Relaxed crystal structures

ThSe2 (Pnma), relaxed in HSEsol:
{"group": "Pnma", "cell": {"a": 7.546, "b": 4.375, "c": 9.009}, "sites": [["Th", "4c", 0.253, 0.25, 0.1234], ["Se", "4c", 0.0303, 0.25, 0.8359], ["Se", "4c", 0.1401, 0.25, 0.4305]]}

ThS2 (Pnma), relaxed in HSEsol:
{"group": "Pnma", "cell": {"a": 7.206, "b": 4.24, "c": 8.549}, "sites": [["Th", "4c", 0.2517, 0.25, 0.1198], ["S", "4c", 0.0298, 0.25, 0.834], ["S", "4c", 0.1397, 0.25, 0.4305]]}

CuAsS (Pnma), relaxed in HSEsol:
{"group": "Pnma", "cell": {"a": 11.267, "b": 3.733, "c": 5.403}, "sites": [["Cu", "4c", 0.1742, 0.25, 0.0638], ["As", "4c", 0.0136, 0.25, 0.3513], ["S", "4c", 0.1662, 0.75, 0.8214]]}

NaCuS (P63/mmc), relaxed in HSEsol:
{"group": "P6_3/mmc", "cell": {"a": 3.895, "c": 7.958}, "sites": [["Na", "2a", 0, 0, 0], ["Cu", "2c", "1/3", "2/3", 0.25], ["S", "2d", "1/3", "2/3", 0.75]]}

NaAgS (Pnma), relaxed in HSEsol:
{"group": "Pnma", "cell": {"a": 7.013, "b": 4.097, "c": 7.782}, "sites": [["Na", "4c", 0.0304, 0.25, 0.8268], ["Ag", "4c", 0.138, 0.25, 0.4392], ["S", "4c", 0.2584, 0.25, 0.1253]]}

NaAgS (Cmcm), relaxed in HSEsol:
{"group": "Cmcm", "cell": {"a": 5.621, "b": 7.366, "c": 5.995}, "sites": [["Na", "4c", 0, 0.362, 0.25], ["Ag", "4a", 0, 0, 0], ["S", "4c", 0, 0.7508, 0.25]]}

Na2S (Pnma), relaxed in HSEsol:
{"group": "Pnma", "cell": {"a": 7.055, "b": 4.262, "c": 8.287}, "sites": [["Na", "4c", 0.0234, 0.25, 0.8316], ["Na", "4c", 0.1454, 0.25, 0.4279], ["S", "4c", 0.2533, 0.25, 0.1136]]}

NaCuTe (Pnma), relaxed in HSEsol:
{"group": "Pnma", "cell": {"a": 7.555, "b": 4.457, "c": 7.642}, "sites": [["Na", "4c", -0.0004, 0.25, 0.8091], ["Cu", "4c", 0.1541, 0.25, 0.4247], ["Te", "4c", 0.2873, 0.25, 0.1035]]}

NaCuS (Pnma), relaxed in HSEsol:
{"group": "Pnma", "cell": {"a": 9.555, "b": 3.993, "c": 6.362}, "sites": [["Na", "4c", 0.1563, 0.25, 1.0347], ["Cu", "4c", 0.0411, 0.25, 0.5937], ["S", "4c", 0.0912, 0.75, 0.7353]]}

AgCuS (Pnma), relaxed in PBEsol:
{"group": "Pnma", "cell": {"a": 7.927, "b": 3.944, "c": 6.526}, "sites": [["Cu", "4c", 0.2628, 0.25, 0.8027], ["Ag", "4c", -0.0182, 0.25, 0.3335], ["S", "4c", 0.2771, 0.25, 0.4531]]}

AgAuS (Cmcm), relaxed in HSEsol:
{"group": "Cmcm", "cell": {"a": 4.598, "b": 7.487, "c": 7.47}, "sites": [["Ag", "4c", 0, 0.4689, 0.25], ["Au", "4a", 0, 0, 0], ["S", "4c", 0, 0.8194, 0.25]]}

NaMgAs (Pnma), relaxed in HSEsol:
{"group": "Pnma", "cell": {"a": 7.452, "b": 4.36, "c": 7.862}, "sites": [["Na", "4c", 0.0183, 0.25, 0.8317], ["Mg", "4c", 0.145, 0.25, 0.4273], ["As", "4c", 0.2846, 0.25, 0.1114]]}

SiS2 (Pnma), relaxed in HSEsol:
{"group": "Pnma", "cell": {"a": 5.68, "b": 3.341, "c": 13.926}, "sites": [["Si", "4c", 0.8516, 0.25, 0.3229], ["S", "4c", 0.2274, 0.25, 0.3197], ["S", "4c", 0.7424, 0.75, 0.4084]]}
